Relaxed surfaces of Sc2GeTe (R-3m)

Miller indices refer to the conventional cell with roughly a = 4.0 Å, c = 20.1 Å. A slab's termination, or an adsorbate's site, needn't be the most stable one. Unless it was free, the lattice is the bulk crystal's, which may come from another functional.

A (10-14) slab (6 Ge, 12 Sc and 6 Te atoms), relaxed in r2SCAN+rVV10:
24
Lattice="3.998 0 0 0 8.1209 0 0 0 29.3923" pbc="T T F"
Te 1.999 2.078 7.39
Ge 1.999 6.127 7.525
Sc 0 4.318 7.642
Sc 0 7.986 7.77
Sc 1.999 6.276 10.285
Ge 0 0.004 10.438
Sc 1.999 1.842 10.485
Te 0 4.043 10.472
Sc 0 0.129 13.153
Ge 1.999 1.974 13.239
Te 1.999 6.032 13.262
Sc 0 3.82 13.437
Sc 1.999 2.085 15.956
Te 0 7.993 16.131
Ge 0 3.931 16.153
Sc 1.999 5.775 16.239
Te 1.999 1.862 18.92
Sc 0 4.063 18.907
Ge 1.999 5.901 18.955
Sc 0 7.749 19.107
Sc 1.999 6.039 21.622
Sc 1.999 1.587 21.75
Ge 0 7.898 21.867
Te 0 3.826 22.002

A (10-17) slab (14 Ge, 28 Sc and 14 Te atoms), relaxed in r2SCAN+rVV10:
56
Lattice="7.9959 0 0 -1.999 10.4835 0 0 0 30.3457" pbc="T T F"
Te -0.004 6.085 7.301
Sc 1.837 4.147 8.283
Sc 6.158 4.144 8.288
Ge 3.994 2.471 8.468
Ge 0.003 2.29 8.608
Sc 2.047 0.688 9.157
Sc 5.95 0.695 9.154
Te 2.02 9.012 9.501
Te 5.973 9.041 9.512
Sc -0.012 6.942 10.166
Sc 4.009 7.042 10.463
Ge 2.014 5.179 10.748
Ge 5.981 5.17 10.755
Sc 3.995 3.37 11.104
Sc 0.002 3.339 11.175
Te 2.009 1.25 11.943
Te 5.987 1.252 11.933
Sc 1.989 9.616 12.543
Sc 6.008 9.62 12.534
Ge -0.001 7.802 12.88
Ge 3.999 7.826 12.975
Sc 1.99 6.011 13.331
Sc 6.006 6.013 13.347
Te 0.002 3.912 14.076
Te 3.996 3.912 14.067
Sc 5.991 1.804 14.808
Sc 2.005 1.834 14.871
Ge 0.004 0.005 15.17
Ge 1.995 10.478 15.176
Sc -0.007 8.65 15.475
Sc 4.004 8.679 15.538
Te 1.997 6.572 16.27
Te 5.999 6.571 16.279
Sc 0.009 4.472 17.015
Sc 3.989 4.47 16.998
Ge 5.996 2.657 17.371
Ge 2 2.682 17.465
Sc 0.01 0.868 17.803
Sc 3.987 0.863 17.811
Te -0.01 9.233 18.402
Te 4.008 9.231 18.413
Sc 1.997 7.144 19.171
Sc 6 7.113 19.241
Ge -0.015 5.305 19.598
Ge 4.014 5.313 19.59
Sc 5.986 3.441 19.882
Sc 2.011 3.541 20.179
Te 4.022 1.443 20.834
Te -0.021 1.471 20.845
Sc -0.048 9.796 21.188
Sc 4.045 9.788 21.192
Ge 1.996 8.194 21.738
Ge 6 8.013 21.878
Sc 0.162 6.337 22.063
Sc 3.837 6.34 22.058
Te 2.003 4.399 23.045
